Relaxed point defects in As2O3 (P21)

Each is one defect in a periodic cell, named by the atoms that it adds and removes. Nearby atoms may have rearranged, and its site needn't be the most stable one. Unless it was free, the lattice is the bulk crystal's, which may come from another functional.

One interstitial S atom (As32O48S, charge +4), relaxed in r2SCAN+rVV10:
81
Lattice="-6.1242 0 -8.7242 8.2115 -9.0102 0.1352 -8.2115 -9.0102 -0.1352" pbc="T T T"
O -9.857 -9.477 -8.502
As -9.289 -11.186 -8.389
O -1.532 -4.944 -8.258
O -1.409 -9.536 -8.22
O -9.996 -5.087 -8.195
O -6.016 -16.091 -8.131
O -6.247 -11.561 -8.073
As -0.945 -11.27 -8.139
O -5.675 -7.266 -8.063
As -0.949 -6.638 -8.122
O -5.952 -2.509 -8.116
As -9.804 -6.789 -7.909
O -12.379 -9.068 -7.825
As -6.019 -13.267 -7.597
O -4.219 -13.32 -7.568
O -4.007 -4.352 -7.552
As 2.253 -8.807 -7.506
O -3.871 -9.065 -7.284
As -5.719 -4.027 -7.263
As -5.578 -8.696 -6.947
O -5.134 -3.032 -5.625
As -3.345 -2.432 -5.638
O -5.074 -16.439 -5.49
As -3.355 -15.995 -5.488
As -3.377 -11.45 -5.505
O -5.1 -7.54 -5.475
As -3.334 -6.869 -5.487
O -5.13 -11.865 -5.347
O -10.767 -8.476 -5.119
As -8.155 -9.622 -4.975
As -0.067 -14.042 -4.905
O -2.629 -12.951 -4.894
As 0.02 -9.437 -4.88
O -2.593 -3.915 -4.935
O 0.48 -12.322 -4.818
O -2.487 -8.241 -4.808
O -7.756 -7.855 -4.817
As 0.355 -4.983 -4.83
O -7.587 -12.334 -4.579
O 0.612 -7.757 -4.63
O -6.697 -5.573 -4.312
O 1.563 -10.084 -4.141
O -6.651 -10.012 -4.043
O -3.623 -1.682 -4.028
O -3.423 -15.246 -3.879
As 1.935 -11.793 -3.924
O -3.445 -10.591 -3.896
As -6.317 -7.261 -3.935
O -3.753 -6.075 -3.908
O 1.735 -5.572 -3.934
As -6.028 -11.668 -3.801
As 2.165 -7.352 -3.819
O -9.251 -9.828 -3.542
As -3.17 -4.499 -3.356
O -0.954 -14.127 -3.341
As -2.702 -13.708 -3.258
O -0.909 -9.585 -3.318
As 5.474 -9.265 -3.212
As -2.66 -9.148 -3.226
O -1.404 -5.096 -2.939
S -1.326 -5.301 -1.329
O -2.126 -11.226 -1.159
O -1.453 -6.876 -1.189
O -2.064 -15.688 -1.052
As -0.27 -15.547 -1.094
As -0.358 -11.068 -1.08
O -2.017 -2.309 -1.055
As -0.237 -2.013 -1.126
As 0.224 -7.787 -1.03
O 0.072 -4.972 -1.007
O -0.135 -13.82 -0.569
As -5.267 -9.046 -0.597
O -0.194 -0.302 -0.636
O -4.636 -11.752 -0.546
O -0.423 -9.331 -0.454
O -4.823 -7.259 -0.414
As 3.081 -4.466 -0.385
As 2.935 -13.393 -0.315
O 3.657 -11.767 -0.257
As 3.16 -8.977 -0.167
O 3.653 -7.269 -0.141

One interstitial S atom (As32O48S, charge -1, atomic moments summing to 0.7 μB), loosely relaxed in r2SCAN+rVV10:
81
Lattice="-6.1242 0 -8.7242 8.2115 -9.0102 0.1352 -8.2115 -9.0102 -0.1352" pbc="T T T"
O -9.659 -4.557 -8.49
O -6.681 -12.145 -8.189
O -1.472 -9.232 -8.183
O -6.126 -7.44 -8.167
As -9.173 -6.369 -8.197
O -1.549 -4.73 -8.162
O -6.499 -16.696 -8.067
As -1.058 -10.981 -8.076
As -1.048 -6.432 -7.973
O -6.546 -3.115 -8.049
O -4.072 -13.07 -7.759
O -12.172 -8.718 -7.796
As -5.774 -13.604 -7.664
O -4.067 -4.178 -7.746
As -5.828 -9.111 -7.588
O -4.012 -8.936 -7.598
As -5.776 -4.672 -7.64
S -8.815 -8.81 -7.52
As 2.521 -9.189 -7.385
As -3.411 -11.407 -5.455
As -3.418 -6.944 -5.549
As -3.321 -15.985 -5.357
O -5.106 -7.549 -5.411
As -3.363 -2.467 -5.399
O -5.053 -16.456 -5.349
O -5.134 -11.892 -5.33
O -5.03 -3.123 -5.264
As 0.219 -9.577 -4.962
O -2.472 -8.368 -5.047
O -2.6 -12.901 -4.861
O -10.805 -8.475 -4.881
O -2.448 -3.925 -4.915
As 0.108 -14.108 -4.815
As 0.205 -5.061 -4.772
O 0.596 -12.39 -4.66
As -8.084 -9.712 -4.73
O -7.62 -7.962 -4.683
O 0.635 -7.859 -4.648
O -7.6 -12.379 -4.52
O 1.686 -10.129 -4.061
O -6.613 -5.646 -4.102
O -3.487 -10.546 -3.862
As -6.114 -7.364 -3.917
O -3.513 -6.175 -3.891
O 1.646 -5.64 -3.852
O -6.595 -10.148 -3.757
O -3.472 -15.169 -3.736
As 2.054 -11.852 -3.742
As -6.044 -11.849 -3.744
As 2.109 -7.362 -3.738
O -3.433 -1.761 -3.722
O -0.879 -9.849 -3.568
As -2.516 -9.121 -3.375
O -0.94 -5.378 -3.396
O -0.935 -14.238 -3.334
O -9.167 -9.68 -3.251
As -2.615 -4.751 -3.299
As -2.637 -13.672 -3.219
As 5.521 -9.258 -2.975
O -2.217 -10.893 -1.226
O -4.372 -9.326 -1.183
As -0.485 -11.353 -1.093
As -0.317 -6.858 -1.111
As -0.414 -15.968 -1.014
O -2.075 -6.495 -0.995
As -0.345 -2.407 -0.993
O -2.125 -15.456 -0.895
O -4.752 -11.735 -0.897
O -2.059 -1.893 -0.936
As -5.6 -8.143 -0.742
O 0.28 -5.241 -0.643
O 0.408 -14.444 -0.544
As 3.173 -13.133 -0.485
O 0.241 -9.826 -0.543
As 3.124 -4.422 -0.481
O 0.463 -0.909 -0.451
O 3.604 -11.385 -0.34
As 3.147 -8.743 -0.323
O -4.635 -6.734 -0.236
As -3.576 -10.527 -0.092
O 3.57 -7.009 -0.064

One interstitial S atom (As32O48S, charge +1, atomic moments summing to 0.8 μB), loosely relaxed in r2SCAN+rVV10:
81
Lattice="-6.1242 0 -8.7242 8.2115 -9.0102 0.1352 -8.2115 -9.0102 -0.1352" pbc="T T T"
As -9.337 -10.822 -8.619
O -9.723 -9.138 -8.632
O -9.728 -13.655 -8.459
O -6.415 -12.309 -8.359
O -9.679 -4.646 -8.418
As -9.254 -6.375 -8.266
O -6.635 -16.863 -8.181
O -1.54 -9.146 -8.219
O -6.671 -7.813 -8.177
As -1.037 -6.376 -8.103
O -6.645 -3.323 -8.123
As -1.075 -10.871 -8.044
O -12.246 -8.584 -7.917
O -4.097 -8.587 -7.761
As -5.701 -13.819 -7.721
O -3.99 -13.307 -7.684
As -5.752 -9.252 -7.67
O -4.055 -4.132 -7.74
As -5.738 -4.766 -7.605
As 2.512 -9.262 -7.49
S -8.646 -11.397 -6.701
As -3.505 -11.464 -5.457
As -3.501 -6.896 -5.478
O -5.123 -16.478 -5.358
As -3.417 -15.945 -5.44
As -3.513 -2.471 -5.445
O -5.202 -12.039 -5.275
O -5.194 -7.488 -5.342
O -5.196 -3.071 -5.287
O -10.786 -8.431 -5.036
O -2.606 -8.368 -5.001
O -2.615 -12.904 -4.893
As 0.11 -9.495 -4.884
O -2.625 -3.93 -4.896
As 0.027 -13.984 -4.845
As -8.123 -9.475 -4.816
O -7.733 -7.76 -4.653
As 0.153 -5.061 -4.719
O 0.453 -12.269 -4.597
O 0.562 -7.783 -4.597
O -7.697 -12.343 -4.439
O -6.658 -5.487 -4.146
O 1.574 -10.053 -3.992
O -6.627 -10.033 -4.042
O -3.56 -10.611 -3.853
As -6.183 -7.175 -3.864
O -3.513 -15.184 -3.793
As -6.148 -11.764 -3.76
O -3.583 -6.166 -3.811
O 1.612 -5.594 -3.81
O -3.564 -1.665 -3.797
As 1.959 -11.784 -3.721
As 2.069 -7.329 -3.717
O -9.222 -9.772 -3.453
O -0.989 -9.721 -3.457
O -0.986 -14.225 -3.357
As -2.675 -9.135 -3.362
O -1.015 -5.349 -3.377
As -2.693 -13.693 -3.253
As -2.693 -4.708 -3.263
As 5.475 -9.202 -3.131
As -0.276 -11.477 -1.212
O -2.069 -11.018 -1.172
As -0.412 -16.081 -1.093
As -0.393 -7.003 -1.077
O -2.057 -15.392 -0.968
O -2.062 -6.367 -0.995
As -0.431 -2.526 -1.025
O -2.085 -1.858 -0.914
As -5.161 -8.526 -0.705
O 0.556 -14.673 -0.59
O -4.671 -11.457 -0.569
O 0.442 -9.968 -0.628
As 3.148 -8.631 -0.455
O -4.602 -6.859 -0.495
O 0.496 -5.563 -0.505
As 3.098 -4.25 -0.482
O 0.512 -1.097 -0.499
As 3.172 -13.144 -0.442
O 3.618 -6.9 -0.286
O 3.575 -11.411 -0.217

One interstitial Na atom (As32NaO48, charge +1), loosely relaxed in r2SCAN+rVV10:
81
Lattice="-6.1242 0 -8.7242 8.2115 -9.0102 0.1352 -8.2115 -9.0102 -0.1352" pbc="T T T"
O -9.734 -13.664 -8.472
O -1.478 -9.166 -8.408
O -9.823 -9.14 -8.395
O -9.761 -4.642 -8.43
As -9.33 -10.859 -8.265
As -9.297 -6.368 -8.284
O -6.678 -12.259 -8.226
As -1.059 -10.894 -8.18
O -6.64 -7.813 -8.225
As -1.05 -6.378 -8.192
O -6.647 -16.681 -8.114
O -6.579 -3.282 -7.903
O -4.083 -13.006 -7.795
O -4.037 -8.602 -7.846
O -12.293 -8.418 -7.769
As -5.745 -13.677 -7.678
As -5.71 -9.254 -7.725
O -4.027 -4.166 -7.675
As -5.688 -4.803 -7.514
As 2.468 -9.042 -7.296
As -3.398 -7.129 -5.687
As -3.527 -15.825 -5.493
As -3.445 -11.528 -5.511
O -5.145 -7.482 -5.542
As -3.53 -2.444 -5.465
O -5.166 -12.075 -5.388
O -10.85 -8.32 -5.198
O 2.996 -7.413 -5.191
O -5.206 -2.96 -5.246
As -8.066 -9.401 -5.138
O -2.68 -8.645 -5.104
O -2.582 -12.995 -4.981
As 0.136 -14 -4.868
O -7.633 -7.709 -4.86
O -2.682 -3.916 -4.874
As 0.068 -9.504 -4.827
As 0.047 -5.036 -4.789
O -7.737 -12.296 -4.715
O 0.468 -7.769 -4.557
O 0.48 -12.276 -4.508
O -6.61 -10.013 -4.261
O -6.557 -5.518 -4.153
As -6.108 -7.246 -4.009
O -3.408 -6.41 -3.988
As -6.175 -11.73 -3.937
O 1.539 -10.009 -3.908
O 1.51 -5.522 -3.882
O -3.538 -15.162 -3.797
O -3.528 -10.796 -3.838
O -3.391 -1.598 -3.832
O -9.143 -9.572 -3.661
As 1.97 -7.252 -3.7
As 1.956 -11.727 -3.644
O -0.945 -14.347 -3.458
O -1.03 -9.734 -3.404
As -2.756 -9.257 -3.372
As -2.616 -13.709 -3.298
As 5.56 -9.015 -3.276
O -1.048 -5.099 -3.308
As -2.851 -4.909 -3.315
Na -1.31 -2.694 -3.281
As -0.353 -15.973 -1.059
As -0.474 -11.464 -1.131
As -0.403 -6.95 -1.085
O -2.03 -15.348 -1.036
O -2.124 -10.785 -0.991
O -2.098 -6.378 -1.023
O -1.94 -1.987 -0.971
As -0.218 -2.491 -0.755
O 0.513 -14.493 -0.568
O 0.491 -10.046 -0.624
As -5.166 -8.584 -0.554
As 3.172 -8.636 -0.586
As 3.126 -13.132 -0.519
O -4.662 -11.411 -0.453
O 3.664 -11.416 -0.451
O -4.618 -6.88 -0.505
O 0.422 -5.487 -0.465
As 3.108 -4.132 -0.469
O 3.638 -6.913 -0.429
O 0.508 -0.97 -0.26

One interstitial Na atom (As32NaO48, charge -1), loosely relaxed in r2SCAN+rVV10:
81
Lattice="-6.1242 0 -8.7242 8.2115 -9.0102 0.1352 -8.2115 -9.0102 -0.1352" pbc="T T T"
O -9.63 -9.224 -8.498
O -2.321 -6.655 -8.511
O -6.61 -3.278 -8.502
O -6.234 -16.749 -8.399
As -9.322 -11.009 -8.433
As -1.003 -10.774 -8.35
O -9.762 -4.617 -8.308
O -6.418 -12.018 -8.206
As -9.286 -6.326 -8.151
O -8.744 -13.765 -8.125
O -1.669 -9.126 -8.058
O -6.764 -7.764 -8.149
As -0.519 -6.457 -8.03
As -5.636 -0.308 -7.85
O -12.128 -8.856 -7.82
O -4.155 -4.028 -7.84
As -5.818 -13.627 -7.701
O -4.068 -13.186 -7.702
As -5.766 -9.177 -7.685
O -4.178 -8.365 -7.714
As -5.819 -4.645 -7.69
Na -2.394 -4.777 -6.86
O -5.17 -11.919 -5.515
As -3.421 -11.484 -5.504
As -3.406 -16.107 -5.365
O -5.207 -7.504 -5.26
As -3.53 -6.925 -5.305
O -5.145 -2.85 -5.283
O 3.024 -7.502 -5.184
As -3.444 -2.287 -5.207
As -8.41 -9.429 -4.997
As 0.014 -13.994 -4.863
O -2.685 -12.973 -4.896
O -7.721 -12.354 -4.912
O -10.9 -8.549 -4.903
O -2.647 -8.402 -4.89
As 0.081 -9.477 -4.844
O -7.832 -7.732 -4.829
As 0.067 -5.087 -4.77
O -2.687 -3.906 -4.811
O 0.503 -12.276 -4.659
O 0.488 -7.771 -4.501
O -6.765 -9.99 -4.402
O -6.691 -5.541 -4.159
As -6.258 -11.668 -4.106
O -3.587 -10.679 -3.863
O 1.531 -10.033 -3.924
As -6.36 -7.284 -3.879
O 1.577 -5.531 -3.913
O -3.553 -15.222 -3.742
As 1.953 -11.76 -3.718
As 2.045 -7.273 -3.7
O -3.527 -6.189 -3.642
O -3.527 -1.763 -3.514
O -0.992 -14.211 -3.381
O -1.02 -9.797 -3.433
O -9.151 -9.684 -3.386
As -2.712 -9.247 -3.27
O -0.962 -5.16 -3.257
As -2.732 -13.746 -3.225
As -2.684 -4.677 -3.133
As 5.554 -9.339 -2.656
As -0.215 -15.906 -1.279
As 0.225 -2.661 -1.334
O -1.975 -15.684 -1.172
As -0.318 -11.379 -1.155
O -2.077 -10.947 -1.119
O 5.988 -10.489 -1.118
As -0.49 -6.997 -1.058
O -7.51 -10.039 -0.894
O -2.121 -6.282 -0.929
As 2.53 -3.775 -0.89
O 0.43 -9.823 -0.661
O 0.378 -14.333 -0.65
O -4.729 -11.291 -0.645
As -5 -8.637 -0.596
O 0.512 -5.621 -0.49
As 3.13 -13.124 -0.425
O 3.537 -11.392 -0.33
As 3.21 -8.26 -0.286
O -4.622 -6.907 -0.298

One interstitial Na atom (As32NaO48, charge -3), relaxed in r2SCAN+rVV10:
81
Lattice="-6.1242 0 -8.7242 8.2115 -9.0102 0.1352 -8.2115 -9.0102 -0.1352" pbc="T T T"
As -9.54 -6.71 -8.779
O -2.58 -11.575 -8.62
O -5.783 -11.722 -8.466
As -8.919 -11.038 -8.483
O -9.883 -4.95 -8.482
O -6.238 -16.207 -8.153
O -6.393 -7.445 -8.074
As -0.934 -6.696 -8.067
O -1.413 -4.971 -8.111
O -6.347 -2.967 -7.941
As -5.925 -13.358 -7.821
As -1.056 -11.101 -7.789
O -1.617 -9.395 -7.831
As -6.018 -9.189 -7.786
O -4.154 -13.657 -7.686
O -4.234 -8.976 -7.592
O -3.9 -4.157 -7.607
As -5.655 -4.558 -7.482
As 2.305 -8.802 -7.252
O -12.413 -8.637 -7.331
As -3.56 -16.273 -5.586
O -5.143 -11.531 -5.424
As -2.816 -6.914 -5.371
O -4.476 -6.34 -5.369
O -5.07 -3.106 -5.407
As -3.352 -2.601 -5.338
As -3.377 -11.287 -5.172
O 2.853 -7.273 -5.212
O -7.535 -12.328 -4.987
As -0.035 -14.163 -4.906
As -8.534 -9.434 -4.888
O -11.321 -8.812 -4.94
O -2.912 -12.964 -4.778
O 0.545 -12.434 -4.804
O -2.976 -8.602 -4.825
O -8.309 -7.759 -4.796
As -5.962 -7.275 -4.768
O -2.605 -4.142 -4.834
As 0.081 -9.587 -4.695
As 0.123 -4.981 -4.57
O 0.493 -7.844 -4.252
O -6.709 -5.693 -4.278
O 1.721 -10.186 -4.091
O -6.902 -9.924 -4.089
As -6.241 -11.572 -3.982
O -3.435 -15.416 -3.858
As 2.002 -11.94 -3.856
O -2.456 -6.44 -3.663
O 1.585 -5.517 -3.658
As 2.056 -7.256 -3.603
O -3.508 -2.021 -3.607
O -3.66 -10.678 -3.492
O -1.005 -14.17 -3.391
O -0.872 -10.068 -3.351
O -9.443 -9.658 -3.267
As -2.793 -13.908 -3.234
As -2.537 -4.746 -3.101
As 5.23 -9.381 -2.961
As -3.062 -9.03 -3.02
O -0.758 -4.571 -3.029
As -5.374 -8.071 -2.438
As -0.149 -11.163 -1.541
O -4.531 -6.697 -1.473
O -1.863 -11.475 -1.286
As -0.338 -15.766 -1.166
O -2.165 -15.769 -1.072
As -0.224 -6.735 -1.01
O -1.947 -6.248 -1.006
As -0.357 -2.218 -0.858
O -0.024 -14.047 -0.773
O 0.065 -9.494 -0.845
O -2.139 -1.934 -0.705
O -4.376 -11.734 -0.494
O 0.458 -5.186 -0.465
As 3.005 -13.23 -0.379
As 3.283 -4.404 -0.345
O 0.347 -0.67 -0.33
Na -5.491 -9.827 -0.233
As 3.116 -8.942 -0.182
O -3.225 -9.435 -0.101
O 3.578 -7.207 -0.022

One interstitial Na atom (As32NaO48, charge -2, atomic moments summing to 0.6 μB), loosely relaxed in r2SCAN+rVV10:
81
Lattice="-6.1242 0 -8.7242 8.2115 -9.0102 0.1352 -8.2115 -9.0102 -0.1352" pbc="T T T"
O -9.495 -9.119 -8.468
O -2.166 -6.676 -8.49
As -1.199 -10.862 -8.39
O -9.812 -4.722 -8.403
O -6.649 -3.206 -8.416
O -5.904 -16.582 -8.285
O -6.31 -12.019 -8.169
As -9.396 -6.462 -8.226
As -8.719 -10.684 -8.089
O -6.819 -7.715 -8.135
O -8.365 -14.084 -7.992
O -1.896 -9.255 -8.012
As -0.398 -6.76 -7.937
O -12.052 -9.083 -7.763
O -4.19 -4.043 -7.84
As -5.609 -0.246 -7.754
As -5.877 -13.687 -7.69
O -4.081 -13.343 -7.705
O -4.234 -8.103 -7.748
As -5.847 -4.63 -7.684
As -5.772 -9.075 -7.645
Na -2.124 -4.416 -7.192
O -5.213 -11.912 -5.493
As -3.483 -11.451 -5.501
As -3.422 -16.073 -5.417
As -3.503 -6.865 -5.398
O -5.198 -7.433 -5.317
O -5.152 -2.86 -5.32
As -3.447 -2.287 -5.286
O 3.015 -7.532 -5.186
O -7.763 -12.393 -4.99
O -10.868 -8.482 -4.971
O -2.701 -12.911 -4.873
As 0.112 -9.523 -4.869
As -8.49 -9.392 -4.933
O -2.64 -8.36 -4.944
O -2.661 -3.901 -4.902
As 0.019 -14.018 -4.848
O -7.81 -7.728 -4.833
As 0.015 -5.128 -4.785
O 0.512 -12.299 -4.642
O 0.481 -7.814 -4.493
O -6.85 -10.022 -4.357
As -6.343 -11.705 -4.109
O -6.7 -5.552 -4.113
O 1.547 -5.552 -3.953
O -3.643 -10.606 -3.884
O 1.537 -10.062 -3.899
As -6.316 -7.298 -3.9
O -3.575 -15.188 -3.777
As 1.982 -11.79 -3.725
As 2.038 -7.281 -3.712
O -3.513 -6.154 -3.721
O -3.517 -1.769 -3.588
O -1.046 -9.846 -3.512
O -1.022 -14.213 -3.385
O -9.212 -9.556 -3.301
As -2.703 -9.2 -3.324
O -0.976 -5.114 -3.254
As -2.753 -13.729 -3.23
As -2.704 -4.639 -3.203
As 5.457 -9.333 -2.631
As 0.113 -2.57 -1.282
As -0.096 -15.936 -1.233
O -1.864 -16.029 -1.088
As -0.175 -11.35 -1.113
O 5.81 -10.459 -1.133
As -0.541 -6.982 -1.061
O -1.917 -10.94 -1.037
O -2.212 -6.379 -1.005
As 2.477 -3.528 -0.894
O -7.725 -9.908 -0.841
O 0.254 -14.279 -0.686
O 0.541 -9.79 -0.578
As -4.96 -8.938 -0.577
As 3.044 -13.286 -0.46
O -4.817 -11.16 -0.52
O 0.376 -5.541 -0.535
O 3.416 -11.522 -0.435
As 3.167 -8.198 -0.278
O -4.713 -7.066 -0.347

One interstitial Na atom (As32NaO48, atomic moments summing to 0.6 μB), loosely relaxed in r2SCAN+rVV10:
81
Lattice="-6.1242 0 -8.7242 8.2115 -9.0102 0.1352 -8.2115 -9.0102 -0.1352" pbc="T T T"
O -2.315 -6.721 -8.599
O -9.655 -9.231 -8.453
O -6.213 -16.667 -8.378
As -9.24 -11.002 -8.405
O -9.74 -4.662 -8.353
O -6.77 -3.297 -8.303
O -8.886 -13.703 -8.237
O -6.4 -12.004 -8.199
O -6.682 -7.718 -8.164
As -9.283 -6.383 -8.19
As -1.088 -10.867 -8.075
As -0.532 -6.391 -8.105
O -1.575 -9.161 -8.044
O -4.167 -3.931 -7.923
O -12.17 -8.9 -7.776
As -5.791 -13.607 -7.709
O -4.038 -13.18 -7.696
As -5.725 -9.156 -7.685
O -4.095 -8.422 -7.68
As -5.8 -4.66 -7.721
As 2.501 -9.238 -7.605
Na -2.494 -4.883 -6.886
O -5.175 -11.932 -5.457
As -3.437 -11.477 -5.468
As -3.5 -15.956 -5.409
O -5.163 -2.834 -5.379
O -5.184 -7.554 -5.272
As -3.502 -7.002 -5.318
As -3.451 -2.338 -5.343
O 2.998 -7.461 -5.183
As -8.236 -9.477 -4.999
O -10.898 -8.44 -4.993
As 0.067 -13.997 -4.899
O -2.667 -12.982 -4.917
O -2.638 -8.471 -4.86
O -2.738 -3.942 -4.863
O -7.729 -12.317 -4.807
As 0.056 -9.488 -4.832
O -7.761 -7.763 -4.801
As 0.057 -5.044 -4.784
O 0.509 -12.274 -4.656
O 0.465 -7.769 -4.527
O -6.707 -10.017 -4.21
O -6.643 -5.535 -4.187
As -6.226 -11.726 -3.997
O 1.543 -10.022 -3.954
As -6.293 -7.266 -3.866
O 1.545 -5.532 -3.901
O -3.557 -15.191 -3.759
As 1.984 -11.746 -3.766
O -3.545 -10.738 -3.8
As 1.986 -7.268 -3.692
O -3.548 -6.229 -3.668
O -3.517 -1.666 -3.681
O -9.206 -9.662 -3.468
O -0.966 -14.251 -3.436
O -0.989 -9.79 -3.378
O -1.01 -5.193 -3.313
As -2.673 -13.723 -3.241
As -2.698 -9.281 -3.215
As -2.724 -4.714 -3.183
As 5.504 -9.142 -3.039
As -0.174 -15.877 -1.282
O -1.94 -15.635 -1.225
As -0.259 -11.352 -1.155
As -0.49 -2.426 -1.174
O -1.999 -10.869 -1.089
As -0.47 -6.983 -1.088
O -2.141 -6.355 -0.977
As 2.69 -3.823 -0.898
O -2.084 -1.637 -0.933
O 0.397 -14.288 -0.669
O -4.593 -11.357 -0.677
O -7.659 -10.09 -0.743
O 0.52 -9.819 -0.649
As -5.033 -8.689 -0.552
O 0.461 -5.538 -0.573
As 3.145 -13.147 -0.431
O 3.611 -11.415 -0.319
As 3.256 -8.36 -0.291
O -4.658 -6.944 -0.286

One interstitial Mg atom (As32MgO48, charge +2), loosely relaxed in r2SCAN+rVV10:
81
Lattice="-6.1242 0 -8.7242 8.2115 -9.0102 0.1352 -8.2115 -9.0102 -0.1352" pbc="T T T"
O -9.505 -4.676 -8.673
O -9.653 -9.272 -8.638
O -1.441 -9.132 -8.424
O -6.605 -8.022 -8.409
As -9.193 -6.386 -8.333
O -1.678 -4.635 -8.307
As -0.998 -10.857 -8.192
As -9.55 -11.062 -8.145
As -1.12 -6.345 -8.123
O -6.572 -16.69 -8.05
O -3.981 -8.678 -7.952
O -6.57 -2.942 -7.969
O -6.51 -12.528 -7.91
O -3.843 -13.187 -7.779
O -12.189 -8.626 -7.793
As -5.567 -9.328 -7.655
O -4.148 -4.127 -7.566
As -5.441 -13.955 -7.518
As 2.494 -9.161 -7.407
As -5.893 -4.428 -7.301
As -3.477 -6.822 -5.607
As -3.362 -11.55 -5.541
O -5.199 -7.303 -5.538
As -3.459 -15.993 -5.407
O -5.075 -12.055 -5.421
As -3.569 -2.271 -5.314
O -5.286 -2.794 -5.158
O -2.75 -8.397 -5.077
O 3.065 -7.617 -5.141
As -8.052 -9.553 -5.048
O -10.727 -8.404 -5.028
O -2.573 -13.023 -4.929
As 0.095 -5.004 -4.854
O -2.67 -3.767 -4.896
As 0.018 -14.03 -4.76
O -7.639 -12.305 -4.798
O -7.673 -7.816 -4.789
O 0.482 -7.816 -4.504
O 0.405 -12.304 -4.43
As -0.129 -9.475 -4.45
O -6.525 -10.064 -4.227
As -6.128 -11.796 -3.959
As -6.175 -7.254 -3.975
O 1.59 -5.554 -4.008
O -6.687 -5.547 -4.044
O -3.391 -10.739 -3.9
O -3.5 -6.117 -3.941
O -3.585 -15.215 -3.766
As 2.023 -7.266 -3.699
O -3.539 -1.53 -3.669
O -9.089 -9.841 -3.595
As 1.873 -11.775 -3.537
O 1.289 -10.06 -3.531
As -3.096 -9.061 -3.459
O -0.971 -5.147 -3.381
O -1.031 -14.333 -3.318
As -2.693 -4.638 -3.318
As -2.724 -13.739 -3.25
As 5.7 -9.139 -3.089
O -1.327 -9.22 -2.961
O -2.056 -6.855 -1.142
As -0.25 -6.738 -1.09
O -1.996 -1.892 -1.05
As -0.384 -15.983 -0.999
As -0.282 -2.38 -0.983
O -1.996 -15.205 -0.856
Mg -1.667 -9.135 -0.924
As -0.442 -11.896 -0.832
O -2.111 -11.146 -0.706
As 3.262 -8.641 -0.677
As 3.257 -13.144 -0.585
O -7.745 -9.85 -0.636
As -5.144 -8.603 -0.604
O 0.634 -14.596 -0.49
O -4.793 -11.458 -0.492
O 0.274 -10.255 -0.514
O 3.649 -6.91 -0.476
O 3.689 -11.421 -0.403
O -4.577 -6.913 -0.416
As 2.904 -4.187 -0.399
O 0.009 -5.289 -0.192

One interstitial Mg atom (As32MgO48), loosely relaxed in r2SCAN+rVV10:
81
Lattice="-6.1242 0 -8.7242 8.2115 -9.0102 0.1352 -8.2115 -9.0102 -0.1352" pbc="T T T"
O -6.78 -3.382 -8.507
O -6.063 -16.53 -8.367
O -9.72 -9.205 -8.379
O -9.857 -4.72 -8.295
O -6.575 -12.068 -8.208
As -9.1 -10.888 -8.244
O -1.598 -9.197 -8.178
O -1.489 -4.744 -8.209
As -1.101 -10.92 -8.117
O -6.739 -7.781 -8.078
As -0.981 -6.487 -8.144
As -9.394 -6.429 -8.083
O -4.163 -4.079 -7.982
As -5.874 -4.727 -7.818
As -5.869 -13.621 -7.713
O -4.147 -13.16 -7.696
O -12.312 -9.257 -7.741
O -4.117 -8.515 -7.748
As -5.768 -9.197 -7.602
As 2.271 -9.166 -7.605
Mg -3.864 -2.267 -7.073
O -5.484 -2.538 -6.08
As -3.554 -15.815 -5.434
As -3.499 -11.366 -5.439
O -5.101 -7.448 -5.367
As -3.389 -6.936 -5.401
O -5.182 -11.96 -5.336
O 3.027 -7.532 -5.152
As -2.157 -2.385 -5.123
O -10.769 -8.171 -5.036
As 0.15 -14.019 -4.857
O -2.586 -12.824 -4.942
O -2.575 -8.455 -4.914
O -7.641 -12.499 -4.817
As 0.072 -9.606 -4.822
As -8.244 -9.459 -4.844
O -7.598 -7.771 -4.769
O -2.823 -4.085 -4.825
As 0.073 -5.21 -4.734
O 0.536 -12.314 -4.612
O 0.472 -7.865 -4.549
As 2.281 -11.734 -4.289
O -6.585 -5.528 -4.076
O -6.799 -10.149 -4.003
O 1.569 -10.079 -3.97
O -3.356 -1.512 -3.986
As -6.262 -11.855 -3.883
As -6.142 -7.25 -3.885
O -3.63 -15.008 -3.807
O -3.593 -10.634 -3.778
O 1.553 -5.682 -3.835
As 1.984 -7.416 -3.674
O -3.493 -6.295 -3.696
O -0.991 -14.253 -3.44
O -0.995 -9.828 -3.363
As -2.647 -13.6 -3.308
O -9.222 -9.29 -3.302
As -2.668 -9.194 -3.256
O -0.974 -5.275 -3.251
As -2.709 -4.778 -3.177
As 5.427 -9.006 -3.142
As -0.275 -15.787 -1.277
As -0.581 -2.397 -1.312
As -0.345 -11.364 -1.169
O -2.107 -10.896 -1.092
O -2.241 -1.806 -1.072
O -2.042 -15.516 -1.041
As -0.59 -7.092 -1.038
O -2.259 -6.447 -0.86
O 0.32 -14.217 -0.706
O 0.406 -9.864 -0.577
O 0.415 -5.671 -0.618
O 0.316 -1.021 -0.61
As -5.116 -8.736 -0.493
As 3.276 -4.213 -0.532
As 3.068 -13.177 -0.413
As 3.111 -8.653 -0.445
O 3.648 -6.935 -0.311
O -4.588 -11.481 -0.218
O 3.521 -11.451 -0.237
O -4.828 -7.019 -0.143
